Relaxed structures from a DFT study of the fcc Cu(111) / fcc Rh(111) junction

They can include metastable forms and reference structures, such as a clean host or a free molecule. Learned potentials proposed many of the starting structures, and made any amorphous part.

One of the parted halves (Cu80), relaxed in r2SCAN with the first 32 atoms held:
80
Lattice="9.9016 0 0 -4.9508 8.575 0 0 0 33" pbc="T T F"
Cu 0 1.429 6.5
Cu 2.475 1.429 6.5
Cu 4.951 1.429 6.5
Cu 7.426 1.429 6.5
Cu -1.238 3.573 6.5
Cu 1.238 3.573 6.5
Cu 3.713 3.573 6.5
Cu 6.188 3.573 6.5
Cu -2.475 5.717 6.5
Cu 0 5.717 6.5
Cu 2.475 5.717 6.5
Cu 4.951 5.717 6.5
Cu -3.713 7.86 6.5
Cu -1.238 7.86 6.5
Cu 1.238 7.86 6.5
Cu 3.713 7.86 6.5
Cu 1.238 0.715 8.595
Cu 3.713 0.715 8.595
Cu 6.189 0.715 8.595
Cu 8.664 0.715 8.595
Cu 0 2.858 8.595
Cu 2.475 2.858 8.595
Cu 4.951 2.858 8.595
Cu 7.426 2.858 8.595
Cu -1.238 5.002 8.595
Cu 1.238 5.002 8.595
Cu 3.713 5.002 8.595
Cu 6.188 5.002 8.595
Cu -2.475 7.146 8.595
Cu 0 7.146 8.595
Cu 2.475 7.146 8.595
Cu 4.951 7.146 8.595
Cu 1.237 2.141 10.683
Cu 3.713 2.141 10.683
Cu 6.188 2.141 10.683
Cu 8.664 2.141 10.682
Cu 0 4.285 10.683
Cu 2.475 4.285 10.682
Cu 4.951 4.285 10.683
Cu 7.426 4.285 10.683
Cu -1.238 6.429 10.683
Cu 1.238 6.428 10.682
Cu 3.713 6.429 10.682
Cu 6.188 6.429 10.683
Cu -2.476 8.573 10.682
Cu 0 8.572 10.683
Cu 2.475 8.572 10.682
Cu 4.95 8.573 10.682
Cu 0 1.424 12.771
Cu 2.475 1.424 12.771
Cu 4.95 1.424 12.771
Cu 7.426 1.424 12.77
Cu -1.238 3.568 12.77
Cu 1.238 3.568 12.771
Cu 3.713 3.568 12.771
Cu 6.188 3.568 12.771
Cu -2.476 5.711 12.771
Cu 0 5.711 12.771
Cu 2.475 5.711 12.771
Cu 4.95 5.711 12.771
Cu -3.714 7.855 12.77
Cu -1.238 7.855 12.771
Cu 1.237 7.855 12.77
Cu 3.713 7.855 12.77
Cu 6.189 0.719 14.848
Cu 8.664 0.719 14.848
Cu 0 2.863 14.849
Cu 4.949 2.863 14.849
Cu 7.426 2.863 14.849
Cu -1.239 5.006 14.849
Cu 6.187 5.006 14.85
Cu 2.475 7.15 14.848
Cu -2.477 7.15 14.849
Cu -0.001 7.15 14.848
Cu 4.951 7.151 14.849
Cu 1.239 0.719 14.85
Cu 3.713 0.719 14.85
Cu 2.476 2.863 14.851
Cu 1.238 5.007 14.851
Cu 3.711 5.006 14.851

One of the parted halves (Rh65), relaxed in r2SCAN with the first 26 atoms held:
65
Lattice="9.9016 0 0 -4.9508 8.575 0 0 0 33" pbc="T T F"
Rh 5.075 0.298 23.579
Rh 2.409 0.957 23.579
Rh -0.257 1.617 23.579
Rh 6.979 2.276 23.579
Rh 4.313 2.936 23.579
Rh 1.647 3.596 23.579
Rh -1.018 4.255 23.579
Rh 6.217 4.915 23.579
Rh 3.552 5.575 23.579
Rh 0.886 6.234 23.579
Rh -1.78 6.894 23.579
Rh 5.456 7.553 23.579
Rh 2.79 8.213 23.579
Rh 0.886 0.517 25.747
Rh 8.121 1.177 25.747
Rh 5.456 1.837 25.747
Rh 2.79 2.496 25.747
Rh 0.124 3.156 25.747
Rh 7.36 3.816 25.747
Rh 4.694 4.475 25.747
Rh 2.028 5.135 25.747
Rh -0.638 5.794 25.747
Rh -3.303 6.454 25.747
Rh 3.932 7.114 25.747
Rh 1.267 7.773 25.747
Rh -1.399 8.433 25.747
Rh 5.073 0.294 17.137
Rh 2.409 0.953 17.138
Rh -0.258 1.615 17.138
Rh 6.979 2.272 17.137
Rh 4.313 2.934 17.137
Rh 1.645 3.592 17.138
Rh -1.017 4.253 17.138
Rh 6.215 4.912 17.139
Rh 3.551 5.572 17.138
Rh 0.885 6.231 17.137
Rh -1.779 6.891 17.139
Rh 5.454 7.55 17.138
Rh 2.789 8.21 17.138
Rh 0.885 0.516 19.256
Rh 8.121 1.176 19.254
Rh 5.455 1.836 19.254
Rh 2.789 2.495 19.255
Rh 0.123 3.154 19.254
Rh 7.359 3.813 19.254
Rh 4.693 4.474 19.255
Rh 2.028 5.134 19.257
Rh -0.638 5.793 19.255
Rh -3.304 6.452 19.256
Rh 3.932 7.112 19.254
Rh 1.265 7.772 19.255
Rh -1.401 8.431 19.254
Rh 9.264 0.077 21.421
Rh 6.598 0.737 21.421
Rh 3.932 1.397 21.42
Rh 1.265 2.056 21.421
Rh -1.4 2.716 21.42
Rh 5.836 3.375 21.421
Rh 3.17 4.035 21.42
Rh 0.504 4.695 21.42
Rh -2.161 5.355 21.421
Rh 5.074 6.014 21.421
Rh 2.408 6.673 21.421
Rh -0.256 7.333 21.42
Rh -2.923 7.993 21.421

One of the parted halves (Rh65, net moment 17.5 μB), relaxed in r2SCAN with the first 26 atoms held:
65
Lattice="9.9016 0 0 -4.9508 8.575 0 0 0 33" pbc="T T F"
Rh 5.075 0.298 23.579
Rh 2.409 0.957 23.579
Rh -0.257 1.617 23.579
Rh 6.979 2.276 23.579
Rh 4.313 2.936 23.579
Rh 1.647 3.596 23.579
Rh -1.018 4.255 23.579
Rh 6.217 4.915 23.579
Rh 3.552 5.575 23.579
Rh 0.886 6.234 23.579
Rh -1.78 6.894 23.579
Rh 5.456 7.553 23.579
Rh 2.79 8.213 23.579
Rh 0.886 0.517 25.747
Rh 8.121 1.177 25.747
Rh 5.456 1.837 25.747
Rh 2.79 2.496 25.747
Rh 0.124 3.156 25.747
Rh 7.36 3.816 25.747
Rh 4.694 4.475 25.747
Rh 2.028 5.135 25.747
Rh -0.638 5.794 25.747
Rh -3.303 6.454 25.747
Rh 3.932 7.114 25.747
Rh 1.267 7.773 25.747
Rh -1.399 8.433 25.747
Rh 5.075 0.294 17.134
Rh 2.409 0.954 17.135
Rh -0.257 1.614 17.135
Rh 6.979 2.273 17.134
Rh 4.313 2.933 17.134
Rh 1.647 3.592 17.135
Rh -1.018 4.252 17.135
Rh 6.216 4.912 17.135
Rh 3.552 5.572 17.135
Rh 0.885 6.231 17.135
Rh -1.78 6.891 17.135
Rh 5.455 7.55 17.135
Rh 2.79 8.21 17.135
Rh 0.886 0.517 19.256
Rh 8.121 1.176 19.256
Rh 5.456 1.836 19.256
Rh 2.79 2.495 19.256
Rh 0.124 3.155 19.256
Rh 7.36 3.814 19.256
Rh 4.694 4.474 19.256
Rh 2.028 5.134 19.256
Rh -0.638 5.793 19.256
Rh -3.304 6.453 19.256
Rh 3.933 7.113 19.256
Rh 1.266 7.773 19.256
Rh -1.399 8.432 19.256
Rh 9.264 0.077 21.42
Rh 6.598 0.737 21.42
Rh 3.932 1.397 21.42
Rh 1.266 2.056 21.42
Rh -1.399 2.716 21.42
Rh 5.837 3.375 21.42
Rh 3.171 4.035 21.419
Rh 0.505 4.695 21.419
Rh -2.161 5.354 21.42
Rh 5.075 6.014 21.42
Rh 2.409 6.673 21.42
Rh -0.256 7.333 21.42
Rh -2.923 7.993 21.42
